Relaxed crystal structures

Cu3Mg(OH)6Cl2 (P-3m1), relaxed in r2SCAN+rVV10:
{"group": "P-3m1", "cell": {"a": 6.195, "c": 5.717}, "sites": [["Cu", "3e", 0.5, 0, 0], ["Mg", "1a", 0, 0, 0], ["O", "6i", 0.1753, 0.8247, 0.1586], ["H", "6i", 0.2, 0.8, 0.3226], ["Cl", "2d", "1/3", "2/3", 0.628]]}

CuCrO2 (R-3m), relaxed in r2SCAN+rVV10:
{"group": "R-3m", "cell": {"a": 2.943, "c": 17.121}, "sites": [["Cu", "3a", 0, 0, 0], ["Cr", "3b", 0, 0, 0.5], ["O", "6c", 0, 0, 0.1071]]}

LiCu3Tc2O6 (P-1), relaxed in r2SCAN+rVV10:
{"group": "P-1", "cell": {"a": 4.965, "b": 4.979, "c": 6.069, "alpha": 74.87, "beta": 83.13, "gamma": 63.45}, "sites": [["Li", "1a", 0, 0, 0], ["Cu", "1g", 0, 0.5, 0.5], ["Cu", "2i", 0.3283, 0.844, 0.4842], ["Tc", "2i", 0.3483, 0.3518, 0.9997], ["O", "2i", 0.0019, 0.5925, 0.1842], ["O", "2i", 0.3224, 0.745, 0.7938], ["O", "2i", 0.342, 0.9428, 0.1739]]}

CuNi4O5 (I4/m), relaxed in r2SCAN+rVV10:
{"group": "I4/m", "cell": {"a": 6.609, "c": 4.127}, "sites": [["Cu", "2a", 0, 0, 0], ["Ni", "8h", 0.1995, 0.3982, 0], ["O", "2b", 0, 0, 0.5], ["O", "8h", 0.3046, 0.1029, 0]]}

LaCuTc2O6 (R32), relaxed in r2SCAN+rVV10:
{"group": "R32", "cell": {"a": 5.434, "c": 13.547}, "sites": [["La", "3a", 0, 0, 0], ["Cu", "3b", 0, 0, 0.5], ["Tc", "6c", 0, 0, 0.249], ["O", "9d", 0.572, 0, 0], ["O", "9e", 0.3892, 0, 0.5]]}

Ba2La2Cu2Tc2O11 (P4/mmm), relaxed in r2SCAN+rVV10:
{"group": "P4/mmm", "cell": {"a": 3.943, "c": 15.935}, "sites": [["La", "1c", 0.5, 0.5, 0], ["La", "1d", 0.5, 0.5, 0.5], ["Ba", "2h", 0.5, 0.5, 0.2691], ["Tc", "2g", 0, 0, 0.1275], ["Cu", "2g", 0, 0, 0.3919], ["O", "1a", 0, 0, 0], ["O", "4i", 0, 0.5, 0.1161], ["O", "2g", 0, 0, 0.2486], ["O", "4i", 0, 0.5, 0.4013]]}

Ba2CuTcO5 (Pmmm), relaxed in r2SCAN+rVV10:
{"group": "Pmmm", "cell": {"a": 3.956, "b": 4.002, "c": 7.94}, "sites": [["Cu", "1a", 0, 0, 0], ["Tc", "1c", 0, 0, 0.5], ["Ba", "2t", 0.5, 0.5, 0.2475], ["O", "1e", 0, 0.5, 0], ["O", "2q", 0, 0, 0.2419], ["O", "1d", 0.5, 0, 0.5], ["O", "1g", 0, 0.5, 0.5]]}

BaYCuCoO5 (P4mm), relaxed in r2SCAN+rVV10:
{"group": "P4mm", "cell": {"a": 3.854, "c": 7.521}, "sites": [["Ba", "1a", 0, 0, 0], ["Y", "1a", 0, 0, 0.5177], ["Co", "1b", 0.5, 0.5, 0.2719], ["Cu", "1b", 0.5, 0.5, 0.7324], ["O", "1b", 0.5, 0.5, 0.0354], ["O", "2c", 0.5, 0, 0.3368], ["O", "2c", 0.5, 0, 0.7112]]}

BaYCuCoO5 (P4/mmm), relaxed in r2SCAN+rVV10:
{"group": "P4/mmm", "cell": {"a": 3.863, "c": 14.827}, "sites": [["Ba", "1a", 0, 0, 0], ["Ba", "1b", 0, 0, 0.5], ["Y", "2g", 0, 0, 0.2519], ["Co", "2h", 0.5, 0.5, 0.1294], ["Cu", "2h", 0.5, 0.5, 0.3651], ["O", "1c", 0.5, 0.5, 0], ["O", "1d", 0.5, 0.5, 0.5], ["O", "4i", 0, 0.5, 0.1538], ["O", "4i", 0, 0.5, 0.3432]]}

SrYCuCoO5 (P4mm), relaxed in r2SCAN+rVV10:
{"group": "P4mm", "cell": {"a": 3.808, "c": 7.433}, "sites": [["Sr", "1a", 0, 0, 0], ["Y", "1a", 0, 0, 0.5316], ["Co", "1b", 0.5, 0.5, 0.2822], ["Cu", "1b", 0.5, 0.5, 0.7507], ["O", "1b", 0.5, 0.5, 0.0434], ["O", "2c", 0.5, 0, 0.3517], ["O", "2c", 0.5, 0, 0.7345]]}

SrLuCuCoO5 (P4mm), relaxed in r2SCAN+rVV10:
{"group": "P4mm", "cell": {"a": 3.783, "c": 7.407}, "sites": [["Sr", "1a", 0, 0, 0], ["Lu", "1a", 0, 0, 0.5344], ["Co", "1b", 0.5, 0.5, 0.2885], ["Cu", "1b", 0.5, 0.5, 0.7502], ["O", "1b", 0.5, 0.5, 0.0483], ["O", "2c", 0.5, 0, 0.361], ["O", "2c", 0.5, 0, 0.7341]]}

SrYCuCoO5 (P4mm), relaxed in r2SCAN:
{"group": "P4mm", "cell": {"a": 3.815, "c": 7.506}, "sites": [["Sr", "1a", 0, 0, 0], ["Y", "1a", 0, 0, 0.535], ["Co", "1b", 0.5, 0.5, 0.2866], ["Cu", "1b", 0.5, 0.5, 0.7553], ["O", "1b", 0.5, 0.5, 0.0497], ["O", "2c", 0.5, 0, 0.358], ["O", "2c", 0.5, 0, 0.7386]]}
